Relaxed point defects in InP (P63mc)

Each is one defect in a periodic cell, named by the atoms that it adds and removes. Nearby atoms may have rearranged, and its site needn't be the most stable one. Unless it was free, the lattice is the bulk crystal's, which may come from another functional.

Te in place of one P atom (In24P23Te, charge -1), loosely relaxed in r2SCAN+rVV10:
48
Lattice="8.3101 0 -6.8196 -4.1551 7.1968 -6.8196 4.1551 7.1968 6.8196" pbc="T T T"
In 4.185 4.816 -10.273
In 0.806 7.67 -9.575
P 4.155 4.822 -7.716
P 6.275 8.402 -7.64
P 2.171 8.441 -7.546
In 2.108 6.032 -6.758
In 6.212 5.993 -6.807
In 0.046 9.578 -6.773
In 4.234 9.644 -6.765
P 4.153 2.442 -4.333
P -2.033 5.994 -4.322
P 6.229 6.028 -4.258
P 8.316 9.603 -4.283
P 6.306 13.192 -4.329
Te 8.01 2.226 -4.172
P 2.093 5.993 -4.217
P -0.015 9.616 -4.235
P 4.168 9.578 -4.227
In 4.226 11.988 -3.466
In 0.007 4.792 -3.42
In 4.172 4.776 -3.406
In 8.33 4.888 -3.384
In -2.003 8.343 -3.359
In 2.071 8.399 -3.418
In 6.25 8.415 -3.398
P 2.13 1.224 -0.927
P -0.022 4.819 -0.868
P 4.165 4.772 -0.858
P 2.1 8.391 -0.862
P 6.236 8.383 -0.858
P 10.374 8.399 -0.924
P 0.038 12.003 -0.886
P 4.221 12.003 -0.884
P 8.356 4.826 -0.845
In 0.023 2.384 -0.149
In 2.134 13.212 -0.08
In 2.086 5.982 -0.042
In 6.235 5.983 -0.014
In 10.436 6.018 -0.02
In 0.04 9.609 -0.011
In 4.169 9.617 -0.028
In 8.307 9.617 -0.041
P 2.1 5.981 2.514
P 6.249 6.001 2.524
P 4.092 9.611 2.521
In 6.201 8.461 3.305
In 4.188 4.817 3.391
In 2.058 8.376 3.366

Te in place of one P atom (In24P23Te, atomic moments summing to 0.5 μB), relaxed in r2SCAN+rVV10:
48
Lattice="8.3101 0 -6.8196 -4.1551 7.1968 -6.8196 4.1551 7.1968 6.8196" pbc="T T T"
In 4.211 4.799 -10.235
In 1.389 7.991 -9.956
P 4.137 4.812 -7.694
P 2.084 8.394 -7.567
P 6.241 8.392 -7.625
In 2.064 5.987 -6.773
In 6.203 5.981 -6.806
In -0.012 9.577 -6.789
In 4.165 9.61 -6.789
P 4.083 2.481 -4.332
P -2.033 5.985 -4.29
P 6.226 6.04 -4.261
P 8.319 9.601 -4.267
P 6.277 13.08 -4.329
Te 8.106 2.27 -4.208
P 2.093 6.004 -4.233
P 0.01 9.624 -4.246
P 4.155 9.595 -4.244
In 0.027 4.784 -3.425
In 4.174 4.822 -3.383
In 8.326 4.955 -3.363
In 2.085 8.401 -3.412
In 6.234 8.432 -3.405
In 0.041 12.015 -3.407
In 4.184 11.988 -3.407
In -1.93 8.319 -3.326
P 2.099 1.187 -0.898
P -0.022 4.823 -0.872
P 2.071 8.388 -0.858
P 6.213 8.382 -0.861
P 10.341 8.374 -0.908
P 0.012 11.989 -0.868
P 4.168 11.987 -0.854
P 4.157 4.774 -0.842
P 8.313 4.803 -0.842
In -0.014 2.382 -0.221
In 2.078 5.985 -0.027
In 6.225 5.99 0.004
In 10.399 5.987 -0.032
In 0.009 9.597 0.009
In 4.145 9.591 -0.006
In 8.283 9.604 -0.049
In 2.089 13.189 -0.028
P 2.117 5.987 2.526
P 6.265 6.004 2.546
P 4.129 9.592 2.544
In 2.067 8.383 3.369
In 6.228 8.414 3.362

Te in place of one P atom (In48P47Te, charge +1), relaxed in r2SCAN+rVV10:
96
Lattice="0 0 13.6392 12.4652 7.1968 0 0 14.3935 0" pbc="T T T"
Te 0.009 2.401 2.536
P 2.124 6.043 2.541
P 6.243 6.002 2.546
P 0.013 9.604 2.547
P 4.169 9.601 2.523
P 8.268 9.617 2.538
P 2.105 13.146 2.54
P 6.245 13.202 2.546
P 10.361 13.243 2.534
P 4.222 16.809 2.535
P 8.324 16.801 2.534
P 10.382 20.342 2.532
In 4.176 4.809 3.422
In 2.102 8.438 3.406
In 6.209 8.395 3.406
In 0.01 11.989 3.424
In 4.192 11.971 3.406
In 8.31 12.009 3.423
In 6.282 15.592 3.412
In 10.389 15.635 3.412
In 8.296 19.172 3.413
In 0.007 5.079 3.503
In 10.158 8.262 3.498
In 2.33 15.46 3.502
P 0.001 4.824 6.015
P 4.152 4.795 5.966
P 2.072 8.398 5.954
P 6.224 8.387 5.955
P 10.358 8.382 6.013
P 4.155 11.989 5.955
P 8.304 11.992 5.966
P 2.101 15.572 6.013
P 6.236 15.583 5.96
P 10.381 15.599 5.96
P 8.298 19.181 5.961
P 12.462 19.184 5.969
In 2.101 6.015 6.84
In 6.231 5.993 6.821
In 4.152 9.59 6.81
In 8.276 9.604 6.836
In 12.463 9.591 6.792
In 2.079 13.157 6.839
In 6.226 13.189 6.822
In 10.362 13.211 6.832
In 4.182 16.799 6.834
In 8.305 16.788 6.826
In 12.461 16.784 6.822
In 10.378 20.357 6.83
P 0.01 2.403 9.36
P 4.181 2.415 9.375
P 2.105 6.013 9.383
P 6.248 6.005 9.37
P 0.01 9.599 9.371
P 4.167 9.602 9.359
P 8.303 9.615 9.378
P 2.089 13.177 9.381
P 6.242 13.205 9.37
P 10.381 13.211 9.373
P 8.323 16.799 9.375
P 10.399 20.378 9.371
In 0.009 4.824 10.176
In 4.177 4.808 10.228
In 8.317 4.801 10.225
In 2.089 8.413 10.221
In 6.234 8.399 10.221
In 10.377 8.392 10.175
In 0.007 11.99 10.229
In 4.175 11.993 10.221
In 8.312 12.01 10.229
In 2.106 15.586 10.176
In 6.248 15.599 10.226
In 10.398 15.604 10.227
P 0 4.841 12.734
P 10.342 8.373 12.734
P 2.113 15.566 12.733
P 4.155 4.798 12.781
P 8.299 4.791 12.776
P 2.071 8.398 12.772
P 6.224 8.389 12.772
P 4.155 11.99 12.772
P 8.301 11.996 12.783
P 6.233 15.584 12.777
P 10.383 15.597 12.778
P 12.462 19.182 12.783
In 12.461 9.592 13.319
In 2.086 6.005 13.621
In 6.233 5.996 13.632
In 4.151 9.591 13.616
In 8.291 9.598 13.618
In 2.078 13.176 13.619
In 6.224 13.191 13.633
In 10.377 13.202 13.616
In 4.166 16.792 13.617
In 8.305 16.788 13.627
In 12.461 16.784 13.633
In 10.379 20.373 13.615
